Relaxed surfaces of Hf3Ni3Sb4 (I-43d)

Miller indices refer to the conventional cell with roughly a = 9.0 Å. A slab's termination, or an adsorbate's site, needn't be the most stable one. Unless it was free, the lattice is the bulk crystal's, which may come from another functional.

A (110) slab (12 Hf, 12 Ni and 16 Sb atoms), relaxed in r2SCAN+rVV10 with the first 15 atoms held:
40
Lattice="7.8052 0 0 -2.6017 7.3588 0 0 0 27.1989" pbc="T T F"
Sb -0.427 4.915 11.233
Hf 3.252 0.46 11.483
Ni -1.951 6.899 11.483
Sb 4.776 3.048 12.28
Sb 3.475 6.727 12.28
Ni -0.65 3.219 13.076
Hf 1.951 4.139 13.076
Sb 0.874 1.236 13.326
Ni 3.252 1.84 13.873
Hf -1.951 5.519 13.873
Sb 0.874 6.755 14.42
Hf 5.854 1.38 14.67
Ni 3.252 5.979 14.67
Sb -0.019 3.679 15.466
Sb 3.883 3.679 15.466
Sb 5.941 2.966 7.732
Ni 5.598 5.418 7.791
Hf 3.227 1.693 7.899
Ni 0.646 2.568 8.324
Hf 0.243 5.019 8.545
Sb 2.524 7.017 8.796
Sb 1.065 0.123 8.935
Ni 4.604 2.159 9.874
Hf 4.587 5.001 9.99
Sb 2.188 3.097 10.191
Hf 7.12 1.868 10.639
Ni 1.942 5.512 10.716
Hf 1.998 1.428 16.348
Ni -0.595 5.994 16.318
Sb 4.85 6.774 16.332
Ni 7.151 1.812 16.962
Hf 2.008 5.542 17.104
Sb 4.766 1.362 17.816
Ni 3.067 3.335 17.848
Hf 5.854 4.129 17.772
Sb 0.75 2.806 18.873
Sb -0.264 6.429 18.864
Hf 7.413 0.096 19
Ni 2.25 6.738 19.267
Sb 3.776 4.854 19.77

A (110) slab (18 Hf, 18 Ni and 24 Sb atoms), relaxed in r2SCAN+rVV10 with the first 26 atoms held:
60
Lattice="7.8052 0 0 -2.6017 7.3588 0 0 0 34.1187" pbc="T T F"
Ni 3.252 3.219 13.076
Hf 5.854 4.139 13.076
Sb 0.874 3.048 13.873
Sb -0.427 6.727 13.873
Hf 7.155 0.46 14.67
Ni 1.951 6.899 14.67
Sb 3.475 4.915 14.919
Hf 3.252 1.84 15.466
Ni -1.951 5.519 15.466
Sb 6.077 3.075 16.013
Ni 0.65 2.3 16.263
Hf 0.65 5.059 16.263
Sb 1.282 0 17.059
Sb 5.184 0 17.059
Ni 4.553 2.3 17.856
Hf 4.553 5.059 17.856
Sb 2.175 3.075 18.106
Hf -0.65 1.84 18.653
Ni 1.951 5.519 18.653
Sb -0.427 4.915 19.199
Hf 3.252 0.46 19.449
Ni -1.951 6.899 19.449
Sb 4.776 3.048 20.246
Sb 3.475 6.727 20.246
Ni -0.65 3.219 21.042
Hf 1.951 4.139 21.042
Sb 4.563 3.567 7.495
Sb 0.69 1.253 8.234
Ni -0.948 3.328 8.423
Hf 1.853 3.987 8.667
Ni 3.165 1.897 9.17
Hf -1.854 5.75 9.177
Sb 0.969 6.792 9.395
Ni 3.296 5.929 9.825
Hf 5.812 1.425 9.903
Sb -0.083 3.694 10.724
Sb 3.953 3.688 10.733
Hf 1.968 1.392 11.401
Ni -0.578 6.05 11.441
Sb 4.803 6.79 11.689
Hf 1.967 5.537 12.227
Ni 7.147 1.847 12.287
Sb 4.77 1.228 12.825
Sb 0.868 1.228 21.294
Ni 3.244 1.847 21.831
Hf -1.935 5.537 21.891
Sb 0.901 6.79 22.429
Hf 5.871 1.392 22.718
Ni 3.324 6.05 22.677
Sb 0.051 3.688 23.385
Sb 3.82 3.694 23.395
Hf 1.91 1.425 24.215
Ni -0.607 5.929 24.294
Sb 4.872 6.792 24.724
Ni 7.068 1.897 24.948
Hf 2.049 5.75 24.942
Hf 5.756 3.987 25.452
Ni 2.954 3.328 25.695
Sb 4.593 1.253 25.885
Sb 0.661 3.567 26.623
